Relaxed surfaces of TaVO5 (Pnma)

Miller indices refer to the conventional cell with roughly a = 11.9 Å, b = 5.5 Å, c = 6.9 Å. A slab's termination, or an adsorbate's site, needn't be the most stable one. Unless it was free, the lattice is the bulk crystal's, which may come from another functional.

A (100) slab with H added as an adsorbate (1 H, 20 O, 4 Ta and 4 V atoms, net moment 1 μB), relaxed in r2SCAN+rVV10 with the first 22 atoms held:
29
Lattice="5.5415 0 0 0 6.956 0 0 0 27.8624" pbc="T T F"
O 1.385 0.06 6.347
V 1.385 6.6 7.861
O 2.831 5.666 8.228
O 5.481 5.666 8.228
O 1.385 1.091 8.889
Ta 4.156 4.786 9.307
O 2.82 3.412 9.595
O 5.492 3.412 9.595
Ta 1.385 2.39 10.266
O 4.156 5.762 10.88
O 0 1.225 11.319
O 2.771 1.225 11.319
V 4.156 0.383 11.745
O 1.385 3.529 11.965
O 4.156 0.051 13.397
V 1.385 3.861 13.618
O 0 4.703 14.044
O 2.771 4.703 14.044
O 1.385 2.284 14.482
Ta 4.156 5.868 15.096
O 0.049 6.891 15.767
O 2.722 6.891 15.767
Ta 1.385 1.306 16.046
O 4.176 4.553 16.47
O 2.69 2.222 17.123
O 0.06 2.182 17.163
V 4.159 3.114 17.506
O 4.057 3.592 19.212
H 3.383 4.226 19.488

A (100) slab (20 O, 4 Ta and 4 V atoms), relaxed in HSE06+D4 with the first 22 atoms held:
28
Lattice="5.5415 0 0 0 6.956 0 0 0 27.8624" pbc="T T F"
O 1.385 0.06 6.347
V 1.385 6.6 7.861
O 2.831 5.666 8.228
O 5.481 5.666 8.228
O 1.385 1.091 8.889
Ta 4.156 4.786 9.307
O 2.82 3.412 9.595
O 5.492 3.412 9.595
Ta 1.385 2.39 10.266
O 4.156 5.762 10.88
O 0 1.225 11.319
O 2.771 1.225 11.319
V 4.156 0.383 11.745
O 1.385 3.529 11.965
O 4.156 0.051 13.397
V 1.385 3.861 13.618
O 0 4.703 14.044
O 2.771 4.703 14.044
O 1.385 2.284 14.482
Ta 4.156 5.868 15.096
O 0.049 6.891 15.767
O 2.722 6.891 15.767
Ta 1.385 1.306 16.049
O 4.156 4.565 16.46
O 0.057 2.196 17.112
O 2.714 2.196 17.112
V 4.156 3.119 17.477
O 4.156 3.527 18.976

A (100) slab with H added as an adsorbate (1 H, 20 O, 4 Ta and 4 V atoms, net moment 1 μB), relaxed in HSE06+D4 with the first 22 atoms held:
29
Lattice="5.5415 0 0 0 6.956 0 0 0 27.8624" pbc="T T F"
O 1.385 0.06 6.347
V 1.385 6.6 7.861
O 2.831 5.666 8.228
O 5.481 5.666 8.228
O 1.385 1.091 8.889
Ta 4.156 4.786 9.307
O 2.82 3.412 9.595
O 5.492 3.412 9.595
Ta 1.385 2.39 10.266
O 4.156 5.762 10.88
O 0 1.225 11.319
O 2.771 1.225 11.319
V 4.156 0.383 11.745
O 1.385 3.529 11.965
O 4.156 0.051 13.397
V 1.385 3.861 13.618
O 0 4.703 14.044
O 2.771 4.703 14.044
O 1.385 2.284 14.482
Ta 4.156 5.868 15.096
O 0.049 6.891 15.767
O 2.722 6.891 15.767
Ta 1.386 1.305 16.043
O 4.162 4.562 16.452
O 0.035 2.187 17.12
O 2.677 2.2 17.129
V 4.149 3.117 17.495
O 4.037 3.639 19.176
H 3.281 4.141 19.494
